Relaxed structures: Rb2NbBr2I4

In Rb2NbBr2I4, a fraction x of the Rb atoms was replaced by K. Every composition used one cell of 9 atoms with 2 of these sites, and the atoms and the lattice relaxed.

KRbNbBr2I4 (C2), relaxed in PBEsol (VASP):
{"group": "C2", "cell": {"a": 10.218, "b": 11.491, "c": 7.536, "beta": 132.68}, "sites": [["Br", "4c", 0.2154, 0.9965, 0.4209], ["I", "2b", 0, 0.2562, 0.5], ["I", "2b", 0, 0.743, 0.5], ["I", "4c", 0.1989, 0.5026, 0.9935], ["K", "2a", 0, 0.7764, 0], ["Nb", "2b", 0, 0.4997, 0.5], ["Rb", "2a", 0, 0.2265, 0]]}

K2NbBr2I4 (C2/m), relaxed in PBEsol (VASP):
{"group": "C2/m", "cell": {"a": 10.206, "b": 11.501, "c": 7.439, "beta": 133.02}, "sites": [["Br", "4i", 0.1969, 0, 0.4046], ["I", "4h", 0, 0.2432, 0.5], ["I", "4i", 0.1964, 0.5, 0.0019], ["K", "4g", 0, 0.2259, 0], ["Nb", "2c", 0, 0, 0.5]]}
